Relaxed structures from a DFT study of HfCl4 adsorbed on Si(111), with one H on each top Si atom

They can include metastable forms and reference structures, such as a clean host or a free molecule. Learned potentials proposed many of the starting structures, and made any amorphous part.

A slab (Cl4H18HfSi54), relaxed in r2SCAN+rVV10 with the first 27 atoms held:
77
Lattice="11.531 0 0 -5.7655 9.9862 0 0 0 31" pbc="T T F"
H 1.922 1.11 5
H 5.766 1.11 5
H 9.609 1.11 5
H 0 4.438 5
H 3.844 4.438 5
H 7.687 4.438 5
H -1.922 7.767 5
H 1.922 7.767 5
H 5.766 7.767 5
Si 1.922 1.11 6.496
Si 5.766 1.11 6.496
Si 9.609 1.11 6.496
Si 0 4.438 6.496
Si 3.844 4.438 6.496
Si 7.687 4.438 6.496
Si -1.922 7.767 6.496
Si 1.922 7.767 6.496
Si 5.766 7.767 6.496
Si 0 0 7.28
Si 3.844 0 7.28
Si 7.687 0 7.28
Si -1.922 3.329 7.28
Si 1.922 3.329 7.28
Si 5.766 3.329 7.28
Si -3.844 6.657 7.28
Si 0 6.657 7.28
Si 3.844 6.657 7.28
Si -0.001 0.002 9.629
Si 3.845 0.003 9.625
Si 7.691 0.002 9.629
Si -1.921 3.327 9.629
Si 1.923 3.329 9.632
Si 5.768 3.329 9.633
Si 0.004 6.657 9.625
Si 3.845 6.658 9.633
Si 7.686 6.657 9.626
Si 0.002 2.219 10.422
Si 3.846 2.221 10.422
Si 7.69 2.219 10.423
Si -1.919 5.549 10.402
Si 1.925 5.548 10.422
Si 5.767 5.548 10.424
Si -3.84 8.877 10.402
Si 0.001 8.876 10.402
Si 3.846 8.877 10.422
Si -1.917 5.553 12.746
Si -3.836 8.877 12.745
Si 0 8.875 12.745
Si 0.002 2.219 12.776
Si 3.847 2.208 12.779
Si 7.691 2.219 12.777
Si 1.915 5.554 12.78
Si 5.78 5.555 12.782
Si 3.847 8.877 12.777
Si 1.922 1.098 13.53
Si 5.773 1.097 13.53
Si 9.613 1.11 13.539
Si -0.009 4.441 13.53
Si 3.847 4.439 13.508
Si 7.706 4.442 13.529
Si -1.918 7.768 13.515
Si 1.916 7.777 13.53
Si 5.78 7.779 13.529
H 1.923 1.059 15.022
H 5.77 1.053 15.022
H 9.613 1.109 15.035
H 3.842 4.435 15.016
H -0.042 4.462 15.023
H 7.747 4.468 15.02
H -1.918 7.767 15.01
H 1.876 7.796 15.022
H 5.823 7.801 15.02
Cl 1.948 3.341 17.037
Cl 5.821 3.338 16.988
Cl 3.882 6.698 16.988
Hf 3.893 4.464 17.583
Cl 3.933 4.488 19.88

A slab (Cl4H18HfSi54), relaxed in r2SCAN+rVV10 with the first 27 atoms held:
77
Lattice="11.531 0 0 -5.7655 9.9862 0 0 0 31" pbc="T T F"
H 1.922 1.11 5
H 5.766 1.11 5
H 9.609 1.11 5
H 0 4.438 5
H 3.844 4.438 5
H 7.687 4.438 5
H -1.922 7.767 5
H 1.922 7.767 5
H 5.766 7.767 5
Si 1.922 1.11 6.496
Si 5.766 1.11 6.496
Si 9.609 1.11 6.496
Si 0 4.438 6.496
Si 3.844 4.438 6.496
Si 7.687 4.438 6.496
Si -1.922 7.767 6.496
Si 1.922 7.767 6.496
Si 5.766 7.767 6.496
Si 0 0 7.28
Si 3.844 0 7.28
Si 7.687 0 7.28
Si -1.922 3.329 7.28
Si 1.922 3.329 7.28
Si 5.766 3.329 7.28
Si -3.844 6.657 7.28
Si 0 6.657 7.28
Si 3.844 6.657 7.28
Si 0 -0.001 9.629
Si 3.844 0 9.627
Si 7.688 -0.001 9.629
Si -1.922 3.329 9.629
Si 1.922 3.329 9.629
Si 5.766 3.329 9.629
Si -3.844 6.657 9.629
Si 0.001 6.657 9.629
Si 3.844 6.657 9.631
Si 0.001 2.219 10.414
Si 3.844 2.218 10.413
Si 7.688 2.219 10.414
Si -1.921 5.548 10.415
Si 1.922 5.547 10.42
Si 5.766 5.547 10.42
Si -3.842 8.877 10.413
Si 0 8.877 10.413
Si 3.844 8.876 10.42
Si 0.001 2.219 12.765
Si 3.845 2.216 12.763
Si 7.688 2.219 12.765
Si -1.921 5.547 12.765
Si 1.921 5.546 12.773
Si 5.768 5.546 12.773
Si -3.84 8.877 12.763
Si -0.002 8.877 12.763
Si 3.844 8.878 12.773
Si 1.923 1.109 13.528
Si 5.767 1.109 13.528
Si 9.611 1.113 13.53
Si -0.002 4.436 13.53
Si 3.845 4.433 13.526
Si 7.692 4.436 13.531
Si -1.921 7.766 13.528
Si 1.919 7.769 13.525
Si 5.771 7.768 13.526
H 1.923 1.109 15.024
H 5.767 1.108 15.024
H 9.611 1.126 15.025
H -0.014 4.428 15.025
H 3.845 4.415 15.02
H 7.703 4.429 15.026
H -1.92 7.766 15.024
H 1.903 7.778 15.019
H 5.787 7.777 15.02
Cl 1.95 5.576 17.304
Cl 5.717 5.573 17.321
Cl 3.836 8.838 17.302
Hf 3.83 6.665 18.062
Cl 3.817 6.673 20.361

A slab (Cl4H18HfSi54), relaxed in r2SCAN+rVV10 with the first 27 atoms held:
77
Lattice="11.531 0 0 -5.7655 9.9862 0 0 0 31" pbc="T T F"
H 1.922 1.11 5
H 5.766 1.11 5
H 9.609 1.11 5
H 0 4.438 5
H 3.844 4.438 5
H 7.687 4.438 5
H -1.922 7.767 5
H 1.922 7.767 5
H 5.766 7.767 5
Si 1.922 1.11 6.496
Si 5.766 1.11 6.496
Si 9.609 1.11 6.496
Si 0 4.438 6.496
Si 3.844 4.438 6.496
Si 7.687 4.438 6.496
Si -1.922 7.767 6.496
Si 1.922 7.767 6.496
Si 5.766 7.767 6.496
Si 0 0 7.28
Si 3.844 0 7.28
Si 7.687 0 7.28
Si -1.922 3.329 7.28
Si 1.922 3.329 7.28
Si 5.766 3.329 7.28
Si -3.844 6.657 7.28
Si 0 6.657 7.28
Si 3.844 6.657 7.28
Si 0 0 9.629
Si 3.844 0 9.627
Si 7.688 0 9.627
Si -1.921 3.328 9.629
Si 1.922 3.328 9.629
Si 5.766 3.329 9.63
Si -3.844 6.657 9.63
Si 0 6.657 9.627
Si 3.845 6.657 9.63
Si 0.001 2.218 10.417
Si 3.845 2.218 10.415
Si 7.688 2.218 10.415
Si -1.921 5.548 10.415
Si 1.922 5.548 10.415
Si 5.766 5.547 10.423
Si -3.842 8.876 10.415
Si 0.001 8.876 10.409
Si 3.844 8.876 10.415
Si 0.001 2.218 12.77
Si 3.845 2.216 12.766
Si 7.688 2.215 12.766
Si -1.919 5.548 12.766
Si 1.921 5.549 12.766
Si 5.766 5.547 12.779
Si -3.84 8.876 12.766
Si 0.001 8.875 12.757
Si 3.842 8.876 12.766
Si 1.924 1.108 13.531
Si 5.767 1.104 13.527
Si 9.61 1.108 13.531
Si 0.001 4.438 13.531
Si 3.839 4.434 13.526
Si 7.694 4.433 13.526
Si -1.917 7.768 13.527
Si 1.92 7.768 13.527
Si 5.767 7.772 13.526
H 1.926 1.107 15.027
H 5.767 1.088 15.021
H 9.608 1.107 15.027
H 0.002 4.44 15.027
H 3.818 4.422 15.019
H 7.715 4.421 15.02
H -1.904 7.775 15.022
H 1.907 7.775 15.022
H 5.768 7.795 15.02
Cl 5.751 3.357 17.265
Cl 3.883 6.63 17.279
Cl 7.65 6.612 17.286
Hf 5.76 5.529 18.03
Cl 5.755 5.514 20.328
